Relaxed structures from a DFT study of interstitial F in amorphous In-Zn oxide (In:Zn = 1:5)

They can include metastable forms and reference structures, such as a clean host or a free molecule. Learned potentials proposed many of the starting structures, and made any amorphous part.

A periodic cell (FIn12O78Zn60, charge -1), relaxed in r2SCAN:
151
Lattice="12.2446 0 0 0 12.2446 0 0 0 12.2446" pbc="T T T"
Zn 7.521 10.535 0.113
O 9.437 11.112 0.083
In 9.675 6.079 0.556
Zn 7.745 3.189 0.655
O 5.805 11.155 0.687
Zn 11.825 1.647 0.836
O 3.922 7.892 0.801
In 5.867 1.008 0.903
O 5.71 3.159 0.854
O 0.662 6.915 1.031
O 0.676 0.056 1.096
O 10.133 8.052 1.095
O 0.959 3.061 1.195
Zn 3.882 11.051 1.315
O 3.827 0.846 1.504
O 1.315 9.67 1.539
In 5.734 6.84 1.602
Zn 11.868 8.621 1.553
Zn 2.066 1.586 1.744
Zn 2.223 7.92 1.687
Zn 0.345 5 1.79
O 7.806 6.312 1.817
O 4.122 5.403 1.944
Zn 8.423 8.288 2.035
O 10.41 1.23 2.069
O 10.598 5.121 2.22
O 7.951 10.146 2.217
In 9.643 11.426 2.155
O 8.235 3.143 2.544
Zn 10.179 3.202 2.521
Zn 4.96 3.726 2.618
O 11.141 10.06 2.823
O 6.207 0.658 3.055
O 4.397 10.67 3.138
Zn 6.409 10.877 3.095
In 0.764 11.158 3.059
Zn 7.932 4.967 3.273
O 2.026 0.565 3.42
Zn 2.882 5.731 3.468
O 5.769 7.736 3.485
O 1.164 4.957 3.555
O 2.647 7.696 3.557
In 4.125 0.636 3.716
Zn 7.769 1.593 3.701
Zn 4.171 8.889 3.824
O 9.064 7.761 3.875
O 9.012 0.067 4.012
O 3.988 2.753 3.977
O 6.19 4.585 4.045
Zn 10.357 6.155 3.958
Zn 10.72 1.058 4.106
O 10.98 2.94 4.278
Zn 10.536 8.946 4.319
Zn 7.396 8.332 4.615
Zn 1.195 8.117 4.734
O 12.011 12.149 4.707
Zn 5.573 6.24 4.828
O 11.65 7.336 4.846
Zn 0.34 3.888 4.879
O 1.286 10.043 4.926
O 7.027 10.216 4.914
O 9.069 5.016 4.951
Zn 1.532 0.729 5.302
O 3.763 5.648 5.325
Zn 8.697 11.121 5.502
O 7.876 2.228 5.561
O 3.459 0.012 5.677
Zn 9.662 3.266 5.693
Zn 6.544 3.622 5.692
In 3.374 3.618 5.821
O 4.199 8.997 5.808
O 1.524 2.633 5.921
O 10.192 9.936 5.915
Zn 2.847 10.412 6.041
O 6.816 7.117 6.077
Zn 12.018 10.796 6.193
Zn 5.825 9.954 6.337
O 11.748 4.652 6.518
Zn 8.391 6.006 6.474
Zn 3.483 7.226 6.474
O 1.579 7.641 6.645
O 5.096 2.677 6.743
In 11.967 6.613 6.909
Zn 7.261 1.038 6.952
O 0.751 0.014 7.157
Zn 4.206 0.964 7.163
Zn 0.17 1.837 7.205
O 10.481 2.221 7.154
F 5.76 11.964 7.161
O 7.037 4.674 7.342
O 8.428 11.719 7.325
O 9.874 6.962 7.465
Zn 10.019 8.931 7.547
O 3.282 4.302 8.046
Zn 6.297 7.204 7.986
O 6.336 9.243 8.024
O 11.936 9.629 7.957
Zn 9.559 0.85 8.148
O 2.832 10.125 8.102
Zn 11.195 3.871 8.181
Zn 5.234 4.015 8.254
O 4.184 7.143 8.313
In 1.384 8.633 8.603
Zn 4.452 9.158 8.647
Zn 1.939 11.829 8.579
O 3.206 1.081 8.742
O 7.805 1.784 8.71
Zn 7.963 3.673 8.728
Zn 7.719 10.471 8.77
O 0.71 6.568 8.917
O 0.424 2.769 8.983
Zn 2.397 2.858 9.025
Zn 2.739 5.897 9.072
O 9.687 4.454 9.216
Zn 9.368 6.477 9.331
O 9.356 9.481 9.289
Zn 11.099 10.626 9.422
O 7.391 6.695 9.542
O 10.476 0.158 9.659
O 6.036 3.761 9.983
Zn 12.031 1.298 10.113
Zn 6.907 1.067 10.239
O 1.235 0.025 10.376
O 7.116 11.352 10.357
O 5.034 9.188 10.482
O 1.745 8.482 10.666
Zn 3.106 0.734 10.821
Zn 6.458 7.931 10.838
Zn 6.97 5.22 10.858
O 10.394 6.983 10.898
O 5.081 0.981 11.045
O 2.862 2.748 10.998
Zn 10.373 3.862 10.975
O 2.378 5.572 11.003
Zn 5.261 11.086 10.979
In 0.415 6.739 11.088
O 11.676 9.786 11.105
Zn 4.772 3.036 11.307
Zn 9.469 0.578 11.415
In 9.754 9.022 11.383
O 10.813 2.056 11.476
Zn 3.428 8.878 11.466
Zn 1.418 3.848 11.664
O 11.927 4.805 11.688
O 8.614 4.55 11.813
O 5.666 6.282 11.812
O 3.198 10.915 11.76
In 1.045 10.784 11.912
O 7.768 1.425 12.049
O 7.776 8.601 12.048
Zn 3.727 5.975 12.238

A periodic cell (FIn12O78Zn60, charge -1), relaxed in HSE06:
151
Lattice="12.2446 0 0 0 12.2446 0 0 0 12.2446" pbc="T T T"
Zn 7.533 10.544 0.112
O 9.446 11.117 0.095
In 9.652 6.093 0.565
Zn 7.736 3.187 0.65
O 5.809 11.165 0.679
Zn 11.825 1.658 0.843
O 5.704 3.146 0.849
O 3.909 7.893 0.8
In 5.862 1.006 0.899
O 0.661 6.931 1.015
O 0.671 0.067 1.112
O 10.126 8.051 1.091
O 0.966 3.059 1.196
Zn 3.894 11.065 1.315
O 3.834 0.851 1.507
Zn 11.864 8.641 1.514
O 1.312 9.69 1.543
In 5.717 6.829 1.613
Zn 2.212 7.938 1.691
Zn 2.065 1.578 1.757
Zn 0.33 5.015 1.779
O 7.786 6.324 1.821
O 4.12 5.405 1.95
Zn 8.423 8.301 2.032
O 10.398 1.231 2.061
O 10.581 5.13 2.209
O 7.952 10.159 2.213
In 9.648 11.421 2.155
O 8.227 3.143 2.539
Zn 10.165 3.211 2.534
Zn 4.953 3.723 2.616
O 11.14 10.065 2.819
O 6.202 0.662 3.047
O 4.409 10.669 3.138
Zn 6.418 10.884 3.106
In 0.761 11.152 3.066
Zn 7.92 4.962 3.272
O 2.043 0.534 3.415
O 1.154 4.959 3.541
Zn 2.87 5.738 3.472
O 5.764 7.728 3.481
O 2.638 7.702 3.558
In 4.13 0.631 3.71
Zn 7.772 1.582 3.693
Zn 4.172 8.888 3.825
O 9.062 7.773 3.869
O 9.018 0.057 4.005
O 3.982 2.742 3.974
O 6.184 4.579 4.05
Zn 10.347 6.167 3.954
Zn 10.726 1.051 4.083
O 10.975 2.933 4.276
Zn 10.54 8.945 4.322
Zn 7.391 8.32 4.616
Zn 1.192 8.12 4.745
O 12.024 12.158 4.691
Zn 5.571 6.234 4.827
Zn 0.337 3.887 4.87
O 9.067 5.019 4.947
O 11.647 7.332 4.855
O 1.281 10.045 4.93
O 7.038 10.205 4.919
Zn 1.547 0.729 5.292
O 3.758 5.642 5.326
Zn 8.711 11.109 5.502
O 7.875 2.219 5.553
O 3.472 0.011 5.668
Zn 9.659 3.258 5.686
Zn 6.55 3.612 5.696
In 3.378 3.617 5.809
O 4.197 8.999 5.808
O 1.536 2.638 5.904
O 10.212 9.934 5.922
Zn 2.845 10.413 6.044
O 6.817 7.109 6.08
Zn 12.023 10.808 6.19
Zn 5.825 9.957 6.334
O 11.752 4.647 6.519
Zn 8.396 6.003 6.476
Zn 3.473 7.227 6.476
O 5.08 2.688 6.733
O 1.566 7.63 6.652
In 11.968 6.596 6.904
Zn 7.281 1.034 6.957
O 0.756 0.024 7.141
F 5.768 11.977 7.148
Zn 4.21 0.966 7.156
Zn 0.173 1.847 7.187
O 10.479 2.22 7.156
O 7.048 4.662 7.34
O 8.442 11.717 7.322
O 9.89 6.963 7.472
Zn 10.057 8.932 7.564
O 3.281 4.298 8.044
Zn 6.298 7.222 7.986
O 6.328 9.254 8.025
O 11.949 9.649 7.987
O 2.816 10.109 8.102
Zn 9.565 0.849 8.161
Zn 11.19 3.863 8.18
Zn 5.234 4.023 8.245
O 4.181 7.137 8.307
In 1.374 8.62 8.597
Zn 4.442 9.144 8.649
Zn 1.928 11.822 8.571
O 3.202 1.066 8.731
O 7.805 1.777 8.714
Zn 7.959 3.666 8.74
Zn 7.733 10.467 8.771
O 0.698 6.561 8.909
O 0.424 2.761 8.969
Zn 2.398 2.848 9.015
Zn 2.728 5.89 9.071
O 9.687 4.448 9.225
Zn 9.37 6.471 9.339
O 9.373 9.481 9.302
O 7.388 6.704 9.544
Zn 11.109 10.623 9.467
O 10.478 0.157 9.67
O 6.041 3.774 9.976
Zn 12.028 1.302 10.105
Zn 6.914 1.048 10.245
O 1.226 0.017 10.373
O 7.121 11.341 10.357
O 5.019 9.189 10.483
O 1.748 8.439 10.638
Zn 3.103 0.734 10.803
Zn 6.958 5.237 10.863
O 10.395 6.979 10.911
Zn 6.453 7.941 10.85
O 5.081 0.969 11.04
O 2.868 2.741 10.984
Zn 10.378 3.877 10.992
O 2.383 5.56 11.005
Zn 5.27 11.078 10.982
In 0.422 6.724 11.083
O 11.684 9.788 11.16
Zn 4.782 3.015 11.291
Zn 9.482 0.586 11.435
In 9.758 9.015 11.386
O 10.823 2.063 11.478
Zn 3.407 8.892 11.466
Zn 1.436 3.845 11.675
O 11.943 4.808 11.691
O 8.61 4.564 11.825
O 5.666 6.298 11.828
O 3.179 10.914 11.769
In 1.039 10.82 11.934
O 7.788 8.614 12.038
O 7.762 1.421 12.05
Zn 3.722 6 12.238

A periodic cell (In12O78Zn60), relaxed in r2SCAN:
150
Lattice="12.2446 0 0 0 12.2446 0 0 0 12.2446" pbc="T T T"
Zn 3.713 5.998 0.039
O 9.207 11.119 0.093
Zn 7.427 10.264 0.472
In 9.67 6.087 0.569
O 5.814 11.149 0.603
Zn 7.763 3.195 0.691
O 3.953 7.892 0.793
In 5.889 0.987 0.884
Zn 11.841 1.643 0.867
O 5.713 3.144 0.913
O 0.678 6.945 1.046
O 0.68 0.05 1.134
O 10.094 8.064 1.145
O 0.976 3.045 1.212
Zn 3.903 11.034 1.384
O 3.865 0.834 1.502
In 5.77 6.828 1.602
Zn 11.861 8.625 1.553
O 1.318 9.669 1.584
Zn 2.253 7.945 1.713
Zn 2.086 1.56 1.763
Zn 0.343 5.019 1.791
O 7.83 6.29 1.87
O 4.151 5.4 1.97
O 10.391 1.211 2.056
O 10.597 5.126 2.239
In 9.648 11.402 2.152
Zn 8.488 8.184 2.264
O 7.961 10.051 2.373
Zn 10.2 3.203 2.537
O 8.253 3.121 2.562
Zn 4.972 3.726 2.687
O 11.131 10.052 2.847
O 6.247 0.64 3.042
In 0.772 11.151 3.091
O 4.474 10.663 3.177
Zn 7.964 4.941 3.325
Zn 6.471 10.896 3.295
O 2.072 0.538 3.438
O 1.168 4.964 3.544
Zn 2.89 5.73 3.499
O 5.814 7.712 3.506
O 2.701 7.705 3.576
Zn 7.788 1.586 3.743
In 4.159 0.638 3.755
Zn 4.239 8.878 3.882
O 9.026 0.042 4
O 3.998 2.742 4.018
Zn 10.418 6.11 4.016
Zn 10.742 1.041 4.079
O 6.227 4.533 4.088
O 9.07 7.709 4.071
O 11.01 2.921 4.288
Zn 10.575 8.918 4.358
Zn 1.246 8.124 4.749
O 12.041 12.169 4.724
Zn 5.575 6.194 4.82
Zn 7.365 8.337 4.773
Zn 0.379 3.882 4.88
O 11.706 7.327 4.852
O 9.115 4.971 4.985
O 1.291 10.047 4.961
O 7.068 10.212 5.055
Zn 1.575 0.736 5.33
O 3.766 5.639 5.354
Zn 8.788 11.109 5.497
O 7.912 2.162 5.622
O 3.493 0.025 5.722
Zn 9.691 3.217 5.708
Zn 6.566 3.555 5.734
In 3.408 3.594 5.886
O 4.251 9.035 5.86
O 1.538 2.637 5.951
O 10.257 9.912 5.955
O 6.806 7.02 6.108
Zn 2.861 10.426 6.054
Zn 12.033 10.816 6.223
Zn 5.723 10.257 6.437
O 11.835 4.682 6.524
Zn 8.439 6.015 6.465
Zn 3.525 7.241 6.494
O 1.617 7.669 6.674
O 5.109 2.67 6.786
In 12.008 6.642 6.923
Zn 7.221 0.924 6.986
O 0.727 0.025 7.193
Zn 0.195 1.859 7.241
O 10.506 2.306 7.243
Zn 4.381 0.825 7.289
O 8.624 11.737 7.322
O 7.102 4.618 7.383
O 9.903 6.978 7.495
O 5.873 11.9 7.457
Zn 10.088 8.934 7.615
Zn 6.288 7.154 7.986
O 6.381 9.166 8.007
O 3.357 4.33 8.102
O 11.945 9.638 8.056
O 2.847 10.148 8.132
Zn 9.63 0.884 8.199
Zn 11.361 3.95 8.22
Zn 5.319 3.945 8.302
O 4.192 7.18 8.358
Zn 7.781 10.379 8.392
Zn 8.306 3.624 8.474
In 1.425 8.645 8.627
Zn 4.495 9.197 8.607
Zn 1.947 11.853 8.587
O 3.182 1.123 8.735
O 7.865 1.803 8.727
O 0.738 6.58 8.949
Zn 2.439 2.897 9.026
O 0.475 2.776 9.051
Zn 2.765 5.91 9.101
O 9.822 4.5 9.238
O 9.292 9.571 9.326
Zn 9.38 6.482 9.355
O 7.388 6.63 9.542
Zn 11.113 10.647 9.501
O 10.48 0.171 9.742
O 5.931 3.632 10.125
Zn 12.052 1.301 10.17
Zn 6.693 1.706 10.215
O 1.264 0.025 10.415
O 5.098 9.279 10.465
O 1.731 8.537 10.708
Zn 3.119 0.795 10.774
Zn 6.982 5.147 10.818
Zn 6.424 7.872 10.792
O 5.131 0.794 10.942
O 10.389 7.025 10.923
O 2.87 2.766 11.049
Zn 10.392 3.862 11.014
O 2.38 5.575 11.035
Zn 5.108 11.11 11.002
In 0.42 6.764 11.114
O 11.609 9.843 11.232
Zn 9.428 0.612 11.446
In 9.698 9.04 11.421
O 10.809 2.061 11.521
Zn 3.458 8.872 11.453
Zn 4.622 3.27 11.555
Zn 1.394 3.859 11.692
O 11.92 4.838 11.746
O 8.616 4.543 11.819
O 5.667 6.224 11.803
O 3.201 10.863 11.845
O 7.702 1.476 11.948
In 1.064 10.778 11.95
O 7.732 8.519 12.019
